Relaxed structures from a DFT study of an O vacancy near the interface of Hf0.5Zr0.5O2/SiO2 on Si(001)

They can include metastable forms and reference structures, such as a clean host or a free molecule. Learned potentials proposed many of the starting structures, and made any amorphous part.

A periodic cell (H4Hf17O129Si122Zr16, charge +2), relaxed in r2SCAN:
288
Lattice="10.8885 0 0 0 10.8885 0 1.0861 -0.355 38.0228" pbc="T T T"
O 2.871 2.741 0.159
O 8.332 8.126 0.203
Si 9.474 9.284 0.24
Si 4.057 3.86 0.267
Si 2.031 7.069 0.326
Si 1.614 1.737 0.426
Si 4.131 9.404 0.401
Si 7.212 6.989 0.505
Si 7.549 1.818 0.555
Si 9.219 3.598 0.604
Si 0.269 8.162 1.523
Si 2.854 0.058 1.619
Si 5.701 2.789 1.646
Si 8.506 0.034 1.713
Si 3.048 5.482 1.696
Si 8.334 5.398 1.798
Si 5.647 8.216 1.753
Si 0.125 2.777 1.867
Si 4.298 1.39 2.969
Si 9.812 6.812 2.982
Si 1.547 9.54 2.989
Si 7.056 9.591 3.042
Si 1.589 4.178 3.057
Si 4.354 6.815 3.117
Si 9.803 1.305 3.195
Si 6.947 4.115 3.151
Si 5.651 0.043 4.391
Si 8.366 2.719 4.448
Si 2.952 2.753 4.376
Si 0.234 5.504 4.439
Si 2.927 8.2 4.391
Si 8.426 8.179 4.369
Si 5.659 5.477 4.531
Si 0.276 10.844 4.497
Si 1.624 1.385 5.782
Si 6.999 1.376 5.787
Si 4.27 4.093 5.802
Si 9.753 4.106 5.771
Si 7.073 6.847 5.795
Si 1.584 6.856 5.783
Si 9.753 9.509 5.796
Si 4.302 9.556 5.759
Si 8.378 0.006 7.126
Si 0.231 2.739 7.14
Si 2.926 5.481 7.146
Si 5.678 8.201 7.144
Si 2.967 0.03 7.167
Si 5.652 2.742 7.151
Si 8.407 5.461 7.169
Si 0.22 8.169 7.175
Si 4.327 1.39 8.529
Si 9.731 1.373 8.481
Si 1.576 4.124 8.499
Si 7.015 4.096 8.504
Si 4.31 6.82 8.496
Si 9.755 6.819 8.542
Si 1.585 9.541 8.502
Si 7.04 9.555 8.51
Si 11.069 -0.011 9.847
Si 5.705 0.035 9.886
Si 8.36 2.717 9.871
Si 2.966 2.793 9.857
Si 5.661 5.457 9.88
Si 11.109 5.453 9.9
Si 2.963 8.191 9.871
Si 8.378 8.185 9.897
Si 1.573 1.387 11.088
Si 9.695 4.096 11.209
Si 1.595 6.832 11.228
Si 6.999 6.826 11.239
Si 4.365 9.543 11.209
Si 7.037 1.368 11.301
Si 4.329 4.114 11.287
Si 9.716 9.547 11.28
Si 2.975 0.092 12.432
Si 11.071 2.663 12.462
Si 2.973 5.525 12.626
Si 8.348 5.467 12.608
Si 11.117 8.18 12.603
Si 8.337 -0.031 12.72
Si 5.688 2.738 12.684
Si 5.689 8.193 12.658
Si 1.537 4.055 13.729
Si 1.676 9.61 13.768
Si 9.792 1.33 13.947
Si 4.29 1.318 13.954
Si 9.742 6.823 13.955
Si 7.019 4.128 14.056
Si 4.254 6.933 14.063
Si 7.006 9.493 14.178
Si 2.63 2.529 15.094
Si 10.951 5.193 15.108
Si 0.564 0.188 15.2
Si 8.737 2.971 15.229
Si 5.846 5.778 15.347
Si 3.281 8.783 15.261
Si 5.104 10.415 15.278
Si 8.247 7.856 15.491
O 1.572 1.399 15.621
O 9.858 4.088 15.696
O 7.065 6.773 15.778
H 0.861 5.822 16.181
O 3.059 3.343 16.426
O 8.184 2.195 16.549
O 11.208 10.25 16.591
H 5.388 -0.038 16.674
O 5.088 5.443 16.744
O 2.488 8.651 16.715
O 8.914 8.12 16.968
Si 1.286 9.363 17.576
O 6.479 3.599 17.873
Si 7.848 2.747 18.04
Si 2.583 3.39 17.978
O 10.024 5.926 17.975
O 1.059 3.988 18.076
Si 5.299 4.672 18.145
Si 9.781 7.512 18.215
O 11.221 8.25 18.253
O 9.217 3.495 18.527
O 2.663 1.903 18.577
Si 10.498 4.517 18.65
O 3.818 4.217 18.656
O 1.972 10.265 18.724
O 7.406 1.557 19.009
O 5.92 5.595 19.319
Si 2.063 0.773 19.55
O 8.986 7.734 19.637
O 11.447 1.28 19.911
O 6.634 10.112 19.99
O 10.736 4.791 20.216
Si 7.509 0.576 20.279
O 9.107 0.279 20.43
Si 6.358 5.226 20.836
O 2.931 0.608 20.896
Si 10.367 1.043 21.065
O 7.815 4.595 21.102
Si 9.192 8.019 21.228
Hf 5.982 8.835 21.323
O 5.284 4.173 21.481
O 6.337 6.699 21.535
O 10.381 8.983 21.536
O 7.076 1.23 21.682
O 3.261 5.766 21.717
Zr 9.721 4.493 21.827
O 10.011 2.43 21.901
O 4.136 8.255 21.954
O 7.849 8.611 22.042
O 9.339 6.632 22.113
O 2.847 3.158 22.209
Si 3.893 4.374 22.248
O 1.538 7.688 22.179
O 11.005 0.3 22.363
Si 3.007 7.19 22.418
O 5.398 10.296 22.602
Hf 3.138 1.062 22.809
Zr 0.67 9.239 23.125
O 11.291 4.806 23.176
O 2.559 9.987 23.306
Zr 7.568 6.652 23.36
Hf 6.575 0.873 23.569
O 4.893 1.965 23.612
O 1.579 1.829 23.773
O 3.837 4.595 23.912
O 6.444 5.023 23.883
Hf 10.418 1.567 23.968
O 8.397 1.996 24.04
O 8.843 4.885 23.961
O 3.317 7.201 24.094
O 5.86 7.619 24.112
Hf 1.835 3.839 24.216
Zr 4.421 9.206 24.151
O 11.451 7.844 24.703
Zr 10.411 6.035 24.771
O 8.7 7.477 24.834
O 10.601 10.65 24.784
O 6.225 10.168 24.924
O 3.693 0.35 25.101
Zr 7.505 3.635 25.075
Hf 5.022 5.942 25.05
O 10.974 3.087 25.305
O 1.371 5.486 25.506
O 6.569 1.694 25.592
Zr 4.525 2.229 25.772
O 2.681 3.03 25.969
O 5.566 4.041 26.023
Hf 2.123 7.335 26.04
O 3.691 8.774 26.073
O 6.681 6.284 26.395
O 3.737 6.067 26.578
O 8.586 9.773 26.574
O 9.747 5.99 26.651
Zr 6.792 -0.227 26.804
Hf 8.271 7.605 26.828
Hf 10.499 10.437 26.812
O 1.43 0.795 26.925
O 1.252 9.137 26.9
Zr 3.007 10.491 26.938
O 7.974 3.753 26.99
O 9.912 1.467 27.116
Hf 0.909 2.734 27.199
O 4.696 0.892 27.41
O 6.481 8.813 27.639
Zr 6.481 4.932 27.981
O 9.947 7.962 28.036
O 1.811 6.858 28.09
O 7.255 1.131 28.282
O 10.374 3.923 28.271
Hf 8.854 2.511 28.442
O 2.223 3.788 28.408
O 4.884 3.664 28.59
Zr 3.318 5.503 28.552
O 8.017 6.191 28.629
Hf 9.944 5.881 28.784
O 5.175 6.412 28.922
O 2.767 9.671 28.913
O 10.61 10.345 28.937
Zr 11.705 8.53 29.013
Zr 5.582 1.864 29.302
O 0.928 1.878 29.449
Hf 5.688 8.35 29.442
O 7.316 3.493 29.509
O 5.324 10.422 29.774
O 3.692 1.477 29.992
O 10.942 7.036 30.194
O 9.285 1.89 30.349
Hf 2.352 2.987 30.279
O 2.836 5.224 30.474
O 7.272 8.225 30.484
Zr 10.879 0.499 30.639
Hf 3.494 10.329 30.602
O 9.636 4.715 30.848
O 4.279 8.386 30.99
O 0.994 9.352 30.963
O 5.928 2.383 31.36
Zr 8.005 3.272 31.482
O 1.934 0.837 31.722
O 1.133 3.709 31.798
Si 7.574 8.453 32.041
O 3.623 3.384 32.06
Si 10.705 4.616 32.052
O 7.082 4.958 32.144
Hf 10.942 7.977 32.16
O 9.828 -0.109 32.295
O 9.015 7.849 32.346
O 7.342 9.994 32.444
Si 4.876 2.522 32.589
Zr 2.729 5.178 32.575
O 11.428 5.995 32.577
O 7.968 1.738 32.74
O 3.147 9.773 32.801
O 6.414 7.594 32.889
Si 8.41 0.217 33.008
O 4.233 1.079 32.997
Hf 4.173 7.984 33.039
Si 2.723 0.428 33.103
O 4.743 5.9 33.101
O 9.866 3.771 33.202
Si 6.395 5.913 33.207
O 5.458 3.271 33.92
O 11.186 8.682 33.995
O 1.916 0.755 34.431
O 2.335 5.157 34.508
O 8.31 0.061 34.636
O 7.215 5.82 34.604
Si 10.034 3.491 34.842
O 3.274 7.586 34.762
O 11.538 2.89 35.195
O 8.83 2.534 35.307
O 9.228 7.488 35.332
O 3.512 2.514 35.421
Si 10.731 8.143 35.441
Si 1.974 1.946 35.541
Si 5.141 2.769 35.454
O 9.661 4.935 35.469
Si 2.36 6.437 35.492
Si 7.867 1.26 35.628
O 6.247 1.563 35.608
Si 8.491 6.069 35.592
O 11.765 6.971 35.851
O 5.462 3.797 36.685
O 10.801 9.247 36.666
O 2.889 5.928 36.944
O 1.886 1.264 37.012
O 8.223 0.812 37.132
O 7.839 6.031 37.081
H 5.878 9.634 37.227
H 10.816 3.667 37.311
O 4.141 7.916 37.926

A periodic cell (H4Hf17O129Si122Zr16, charge +1, net moment 1 μB), relaxed in HSE06:
288
Lattice="10.8885 0 0 0 10.8885 0 1.0861 -0.355 38.0228" pbc="T T T"
O 2.885 2.718 0.149
O 8.342 8.107 0.193
Si 4.063 3.841 0.298
Si 9.481 9.265 0.267
Si 2.036 7.068 0.351
Si 4.131 9.394 0.436
Si 1.632 1.72 0.454
Si 7.215 6.986 0.531
Si 7.548 1.805 0.593
Si 9.209 3.577 0.645
Si 0.271 8.15 1.537
Si 2.858 0.047 1.643
Si 8.509 0.014 1.723
Si 5.7 2.776 1.667
Si 3.05 5.47 1.7
Si 8.33 5.392 1.814
Si 5.651 8.206 1.771
Si 0.135 2.761 1.875
Si 4.3 1.38 2.995
Si 9.813 6.801 3.001
Si 1.549 9.528 3.01
Si 1.59 4.169 3.072
Si 4.357 6.799 3.132
Si 7.059 9.58 3.064
Si 9.809 1.289 3.204
Si 6.948 4.105 3.168
Si 5.655 0.032 4.399
Si 2.953 2.747 4.381
Si 8.372 2.705 4.443
Si 0.239 5.495 4.443
Si 2.931 8.186 4.392
Si 8.43 8.17 4.375
Si 5.662 5.466 4.54
Si 0.278 10.834 4.505
Si 1.628 1.377 5.79
Si 7.004 1.369 5.792
Si 4.271 4.084 5.811
Si 9.755 4.094 5.774
Si 1.587 6.848 5.79
Si 7.078 6.839 5.805
Si 4.305 9.544 5.767
Si 9.754 9.5 5.806
Si 8.382 0.001 7.12
Si 0.233 2.731 7.132
Si 5.656 2.734 7.145
Si 2.928 5.475 7.14
Si 5.681 8.193 7.139
Si 2.971 0.022 7.161
Si 8.412 5.451 7.162
Si 0.224 8.161 7.17
Si 4.332 1.382 8.527
Si 9.735 1.366 8.479
Si 1.578 4.118 8.494
Si 7.018 4.088 8.5
Si 4.312 6.814 8.494
Si 9.76 6.81 8.54
Si 1.588 9.534 8.501
Si 7.044 9.55 8.506
Si 11.073 -0.017 9.829
Si 2.97 2.788 9.838
Si 5.71 0.028 9.87
Si 8.364 2.711 9.853
Si 5.664 5.45 9.861
Si 11.114 5.445 9.886
Si 2.968 8.186 9.857
Si 8.383 8.181 9.878
Si 1.576 1.384 11.074
Si 9.698 4.09 11.197
Si 1.6 6.826 11.217
Si 7.001 6.822 11.221
Si 4.369 9.54 11.2
Si 7.042 1.363 11.287
Si 4.331 4.11 11.272
Si 9.721 9.542 11.266
Si 2.981 0.091 12.402
Si 11.072 2.658 12.431
Si 2.98 5.522 12.604
Si 8.352 5.469 12.572
Si 5.693 8.185 12.631
Si 11.122 8.178 12.577
Si 8.343 -0.035 12.695
Si 5.69 2.734 12.655
Si 1.541 4.047 13.704
Si 1.681 9.612 13.744
Si 4.292 1.318 13.929
Si 9.794 1.33 13.928
Si 9.741 6.823 13.931
Si 7.024 4.13 14.023
Si 4.267 6.925 14.05
Si 7.014 9.484 14.151
Si 2.632 2.522 15.059
Si 10.943 5.184 15.061
Si 0.571 0.192 15.158
Si 8.734 2.977 15.185
Si 3.293 8.782 15.218
Si 5.108 10.404 15.231
Si 5.866 5.774 15.312
Si 8.249 7.854 15.462
O 1.578 1.398 15.599
O 9.851 4.089 15.672
O 7.071 6.773 15.77
H 0.838 5.805 16.152
O 3.049 3.335 16.407
O 8.175 2.215 16.522
H 5.385 -0.057 16.632
O 11.218 10.263 16.565
O 5.134 5.411 16.726
O 2.509 8.67 16.692
O 8.914 8.113 16.957
Si 1.3 9.377 17.53
Si 2.583 3.399 17.949
O 6.473 3.558 17.933
Si 7.863 2.738 18.014
O 10.043 5.943 18
O 1.067 4.005 18.086
Si 5.308 4.657 18.129
Si 9.798 7.532 18.192
O 11.235 8.27 18.227
O 9.218 3.508 18.509
O 2.649 1.923 18.581
O 3.82 4.22 18.633
Si 10.5 4.521 18.634
O 1.971 10.274 18.704
O 7.482 1.528 18.992
O 5.917 5.58 19.32
Si 2.05 0.777 19.522
O 9.032 7.761 19.641
O 11.432 1.267 19.907
O 6.643 10.116 19.999
O 10.709 4.758 20.218
Si 7.518 0.579 20.278
O 9.103 0.263 20.503
Si 6.343 5.215 20.833
O 2.912 0.626 20.881
Si 10.378 1.04 21.079
O 7.796 4.597 21.146
Si 9.196 8.008 21.234
Hf 5.984 8.819 21.301
O 5.261 4.179 21.49
O 6.314 6.685 21.54
O 10.35 8.98 21.632
O 7.049 1.247 21.667
O 3.245 5.787 21.733
Zr 9.711 4.49 21.819
O 10.019 2.425 21.921
O 4.145 8.266 21.976
O 7.835 8.57 22.032
O 9.331 6.613 22.112
O 2.826 3.185 22.222
O 1.548 7.725 22.192
Si 3.875 4.393 22.253
O 11.045 0.312 22.371
Si 3.008 7.212 22.431
O 5.447 10.259 22.615
Hf 3.101 1.079 22.783
Zr 0.686 9.259 23.148
O 11.258 4.804 23.193
Zr 7.555 6.637 23.346
O 2.586 10.004 23.316
Hf 6.566 0.879 23.552
O 4.861 1.934 23.605
O 1.572 1.855 23.781
O 3.829 4.608 23.916
O 6.438 5.024 23.902
Hf 10.418 1.585 23.967
O 8.389 2.007 24.049
O 8.827 4.893 23.98
O 3.315 7.219 24.105
O 5.859 7.61 24.126
Hf 1.825 3.858 24.229
Zr 4.435 9.21 24.153
O 11.44 7.861 24.708
O 10.607 -0.218 24.792
Zr 10.396 6.054 24.758
O 8.681 7.465 24.823
O 6.204 10.189 24.946
O 3.679 0.36 25.144
Zr 7.491 3.641 25.08
Hf 5.019 5.942 25.065
O 10.979 3.083 25.321
O 1.35 5.509 25.497
O 6.549 1.712 25.573
Zr 4.513 2.215 25.76
O 2.682 3.041 25.973
O 5.559 4.042 26.037
Hf 2.117 7.348 26.043
O 3.679 8.79 26.07
O 6.669 6.291 26.415
O 9.746 6.014 26.642
O 3.719 6.075 26.584
O 8.583 9.789 26.573
Zr 6.795 -0.212 26.804
Hf 8.268 7.61 26.818
Hf 10.504 10.448 26.819
O 1.437 0.798 26.947
O 1.255 9.148 26.915
Zr 3.009 10.495 26.95
O 7.961 3.764 26.99
O 9.922 1.475 27.136
Hf 0.915 2.738 27.207
O 4.695 0.915 27.416
O 6.486 8.843 27.645
Zr 6.483 4.939 27.982
O 9.951 7.974 28.029
O 1.823 6.877 28.103
O 7.241 1.155 28.274
O 10.372 3.935 28.268
Hf 8.851 2.526 28.443
O 2.225 3.811 28.417
O 4.898 3.684 28.616
Zr 3.319 5.521 28.555
O 8.019 6.199 28.619
Hf 9.946 5.899 28.768
O 5.169 6.425 28.911
O 2.763 9.68 28.928
O 10.62 10.351 28.944
Zr 11.701 8.54 29.017
Zr 5.581 1.885 29.303
Hf 5.683 8.363 29.441
O 0.94 1.891 29.471
O 7.326 3.507 29.516
O 5.321 10.428 29.771
O 3.705 1.491 29.994
O 10.934 7.048 30.18
O 9.292 1.896 30.337
Hf 2.368 3 30.279
O 2.867 5.234 30.48
O 7.254 8.238 30.498
Zr 10.881 0.507 30.636
Hf 3.503 10.343 30.609
O 9.657 4.703 30.877
O 4.283 8.397 30.997
O 0.976 9.348 30.964
O 5.934 2.4 31.359
Zr 8.019 3.287 31.48
O 1.942 0.82 31.722
O 1.17 3.728 31.809
Si 7.573 8.472 32.047
O 3.633 3.386 32.07
Si 10.733 4.62 32.074
O 7.103 4.963 32.158
Hf 10.927 7.983 32.167
O 9.828 -0.092 32.277
O 9.007 7.859 32.333
O 7.35 10.01 32.448
Si 4.89 2.525 32.599
Zr 2.758 5.164 32.575
O 11.472 6.009 32.555
O 7.988 1.754 32.715
O 3.173 9.78 32.806
O 6.424 7.61 32.907
Si 8.42 0.237 33.009
O 4.241 1.079 32.974
Si 2.733 0.433 33.109
O 4.764 5.915 33.079
Hf 4.21 8 33.052
O 9.919 3.784 33.233
Si 6.417 5.918 33.22
O 5.459 3.268 33.93
O 11.17 8.679 33.993
O 1.928 0.764 34.428
O 2.384 5.186 34.486
O 8.321 0.079 34.628
O 7.225 5.831 34.612
O 3.298 7.594 34.744
Si 10.066 3.493 34.877
O 11.572 2.896 35.218
O 8.863 2.522 35.294
O 9.242 7.475 35.325
O 3.531 2.498 35.414
Si 5.156 2.762 35.477
O 9.658 4.93 35.49
Si 2.388 6.45 35.498
Si 10.736 8.14 35.453
Si 7.891 1.265 35.647
O 6.273 1.565 35.592
Si 1.996 1.934 35.569
Si 8.496 6.069 35.622
O 11.783 6.965 35.806
O 5.473 3.779 36.703
O 10.817 9.223 36.678
O 2.902 5.949 36.942
O 1.917 1.237 37.02
O 8.239 0.827 37.142
O 7.836 6.039 37.093
H 10.771 3.622 37.329
H 5.877 9.624 37.258
O 4.141 7.914 37.939

A periodic cell (H4Hf17O129Si122Zr16), relaxed in HSE06:
288
Lattice="10.8885 0 0 0 10.8885 0 1.0861 -0.355 38.0228" pbc="T T T"
O 2.864 2.716 0.168
O 8.328 8.109 0.226
Si 4.043 3.838 0.286
Si 9.468 9.266 0.274
Si 1.607 1.715 0.436
Si 2.014 7.059 0.366
Si 4.117 9.39 0.439
Si 7.206 6.976 0.521
Si 7.532 1.802 0.59
Si 9.194 3.576 0.643
Si 0.255 8.149 1.548
Si 2.839 0.047 1.639
Si 8.494 0.015 1.728
Si 5.683 2.776 1.662
Si 3.036 5.462 1.706
Si 8.316 5.387 1.818
Si 5.64 8.196 1.766
Si 0.117 2.754 1.871
Si 4.284 1.377 2.991
Si 9.798 6.797 3.006
Si 1.536 9.527 3.013
Si 1.576 4.16 3.072
Si 4.345 6.794 3.133
Si 7.044 9.573 3.062
Si 9.794 1.288 3.207
Si 6.932 4.1 3.169
Si 5.639 0.027 4.396
Si 2.939 2.741 4.383
Si 8.357 2.703 4.445
Si 0.226 5.488 4.444
Si 2.919 8.183 4.393
Si 8.415 8.166 4.378
Si 5.649 5.463 4.542
Si 0.265 10.832 4.507
Si 1.616 1.374 5.794
Si 6.989 1.363 5.792
Si 4.258 4.08 5.813
Si 9.742 4.09 5.777
Si 1.575 6.843 5.79
Si 7.065 6.835 5.809
Si 4.292 9.54 5.769
Si 9.742 9.496 5.808
Si 8.368 -0.003 7.122
Si 0.221 2.728 7.136
Si 5.644 2.729 7.146
Si 2.916 5.471 7.142
Si 5.669 8.19 7.142
Si 2.959 0.017 7.164
Si 8.4 5.448 7.166
Si 0.212 8.157 7.171
Si 4.32 1.379 8.53
Si 9.723 1.362 8.481
Si 1.566 4.115 8.497
Si 7.006 4.083 8.502
Si 4.3 6.81 8.497
Si 9.749 6.806 8.543
Si 1.577 9.529 8.503
Si 7.032 9.547 8.51
Si 11.062 -0.021 9.832
Si 2.959 2.785 9.842
Si 5.699 0.025 9.874
Si 8.353 2.708 9.857
Si 5.653 5.446 9.864
Si 11.103 5.442 9.891
Si 2.957 8.182 9.861
Si 8.372 8.177 9.882
Si 1.565 1.381 11.077
Si 9.688 4.085 11.202
Si 1.59 6.823 11.221
Si 6.991 6.817 11.225
Si 4.358 9.537 11.204
Si 7.031 1.36 11.292
Si 4.321 4.107 11.276
Si 9.711 9.538 11.269
Si 2.971 0.088 12.406
Si 11.063 2.655 12.437
Si 2.971 5.52 12.608
Si 8.341 5.464 12.578
Si 5.684 8.182 12.636
Si 11.113 8.175 12.58
Si 8.334 -0.038 12.699
Si 5.68 2.732 12.66
Si 1.534 4.044 13.709
Si 1.672 9.609 13.749
Si 4.281 1.315 13.933
Si 9.785 1.326 13.934
Si 9.733 6.819 13.933
Si 7.013 4.126 14.032
Si 4.258 6.923 14.055
Si 7.007 9.48 14.155
Si 2.626 2.523 15.069
Si 10.935 5.182 15.066
Si 0.562 0.188 15.164
Si 8.724 2.971 15.193
Si 3.284 8.781 15.223
Si 5.1 10.402 15.234
Si 5.856 5.772 15.322
Si 8.245 7.851 15.468
O 1.568 1.397 15.596
O 9.841 4.087 15.666
O 7.065 6.771 15.767
H 0.831 5.803 16.154
O 3.042 3.332 16.414
O 8.172 2.207 16.529
H 5.378 -0.059 16.634
O 11.214 10.262 16.57
O 5.122 5.418 16.733
O 2.502 8.673 16.694
O 8.915 8.109 16.954
Si 1.297 9.381 17.543
O 6.475 3.569 17.911
Si 7.86 2.74 18.023
Si 2.581 3.396 17.961
O 10.043 5.942 17.999
O 1.065 4.006 18.088
Si 5.309 4.662 18.138
Si 9.794 7.53 18.201
O 11.232 8.268 18.226
O 9.22 3.507 18.502
O 2.65 1.92 18.586
O 3.821 4.219 18.634
Si 10.499 4.522 18.65
O 1.973 10.278 18.707
O 7.46 1.538 18.998
O 5.924 5.583 19.32
Si 2.057 0.777 19.543
O 9.022 7.768 19.636
O 11.439 1.267 19.916
O 6.642 10.117 19.999
O 10.711 4.762 20.225
Si 7.518 0.58 20.284
O 9.109 0.275 20.475
Si 6.361 5.225 20.838
O 2.923 0.621 20.891
Si 10.375 1.044 21.084
O 7.81 4.589 21.122
Si 9.198 8.017 21.233
Hf 5.99 8.832 21.325
O 5.273 4.192 21.486
O 6.345 6.7 21.531
O 10.372 8.974 21.602
O 7.063 1.242 21.675
O 3.253 5.789 21.724
Zr 9.715 4.494 21.841
O 10.022 2.433 21.915
O 4.147 8.266 21.944
O 7.853 8.596 22.041
O 9.325 6.619 22.098
O 2.848 3.181 22.218
O 1.554 7.721 22.189
Si 3.886 4.398 22.253
O 11.021 0.305 22.375
Si 3.017 7.216 22.424
O 5.428 10.282 22.619
Hf 3.127 1.075 22.806
O 11.271 4.809 23.189
Zr 0.686 9.254 23.15
O 2.58 9.997 23.309
Zr 7.573 6.66 23.364
Hf 6.577 0.884 23.569
O 4.882 1.955 23.608
O 1.578 1.849 23.764
O 3.836 4.623 23.908
O 6.455 5.043 23.883
Hf 10.426 1.582 23.981
O 8.399 2.014 24.042
O 8.842 4.901 23.973
O 3.333 7.232 24.094
O 5.87 7.631 24.109
Hf 1.836 3.855 24.23
Zr 4.434 9.224 24.165
O 11.453 7.854 24.705
O 10.611 -0.225 24.787
Zr 10.411 6.048 24.781
O 8.705 7.468 24.834
O 6.223 10.191 24.943
O 3.697 0.357 25.112
Zr 7.496 3.647 25.078
Hf 5.031 5.951 25.055
O 10.994 3.09 25.315
O 1.373 5.508 25.497
O 6.565 1.716 25.571
Zr 4.528 2.219 25.767
O 2.697 3.034 25.956
O 5.569 4.046 26.003
Hf 2.135 7.346 26.053
O 3.69 8.798 26.071
O 6.69 6.288 26.395
O 3.743 6.079 26.573
O 8.601 9.777 26.581
O 9.77 6.014 26.657
Zr 6.807 -0.23 26.816
Hf 8.286 7.603 26.841
Hf 10.515 10.459 26.827
O 1.447 0.799 26.913
O 1.257 9.146 26.912
O 7.972 3.769 26.978
Zr 3.01 10.497 26.956
O 9.927 1.485 27.119
Hf 0.927 2.738 27.225
O 4.7 0.906 27.395
O 6.503 8.826 27.636
Zr 6.49 4.942 27.977
O 1.866 6.897 28.096
O 9.953 7.95 28.074
O 7.257 1.155 28.251
O 10.378 3.94 28.267
Hf 8.86 2.527 28.445
O 2.243 3.806 28.392
O 4.91 3.681 28.567
Zr 3.338 5.516 28.567
O 8.023 6.194 28.617
Hf 9.953 5.889 28.811
O 5.196 6.424 28.916
O 2.759 9.718 28.927
O 10.617 10.353 28.923
Zr 11.706 8.539 29.028
Zr 5.593 1.886 29.29
O 0.938 1.894 29.423
O 7.315 3.496 29.499
Hf 5.737 8.361 29.468
O 5.363 10.456 29.725
O 3.72 1.506 29.973
O 11.024 6.999 30.183
O 9.28 1.894 30.331
Hf 2.367 3.01 30.285
O 2.86 5.177 30.45
O 7.345 8.259 30.466
Zr 10.891 0.516 30.63
Hf 3.554 10.358 30.597
O 9.614 4.7 30.859
O 0.935 9.371 30.945
O 4.342 8.454 30.973
O 5.916 2.4 31.342
Zr 7.982 3.266 31.486
O 1.934 0.857 31.683
O 1.116 3.695 31.763
Si 7.671 8.435 32.031
O 3.618 3.407 32.059
Si 10.688 4.574 32.056
O 7.083 4.922 32.179
Hf 11.08 7.937 32.197
O 9.889 0.033 32.323
O 9.13 7.858 32.285
O 7.453 9.976 32.439
Si 4.858 2.534 32.575
Zr 2.692 5.229 32.59
O 11.405 5.932 32.605
O 7.932 1.741 32.73
O 6.504 7.574 32.838
O 3.099 9.781 32.761
O 4.218 1.072 32.936
Si 8.448 0.247 33.017
Hf 4.061 7.949 33.041
Si 2.704 0.437 33.072
O 4.763 5.929 33.103
O 9.87 3.724 33.209
Si 6.411 5.936 33.206
O 5.442 3.239 33.923
O 11.171 8.709 34.017
O 1.911 0.774 34.402
O 2.388 5.203 34.522
O 8.328 0.084 34.64
O 7.225 5.829 34.609
Si 10.041 3.482 34.854
O 3.337 7.643 34.857
O 11.546 2.889 35.213
O 8.838 2.533 35.325
O 9.244 7.48 35.345
O 3.515 2.487 35.425
Si 1.976 1.932 35.547
Si 5.139 2.752 35.462
O 9.663 4.931 35.456
Si 2.402 6.477 35.515
Si 10.738 8.15 35.46
Si 7.874 1.263 35.648
O 6.256 1.558 35.613
Si 8.497 6.067 35.599
O 11.79 6.989 35.838
O 5.45 3.77 36.7
O 10.798 9.233 36.698
O 1.894 1.238 37.008
O 2.872 5.936 36.976
O 8.22 0.82 37.15
O 7.854 6.02 37.087
H 10.761 3.632 37.334
H 5.858 9.616 37.26
O 4.122 7.907 37.976
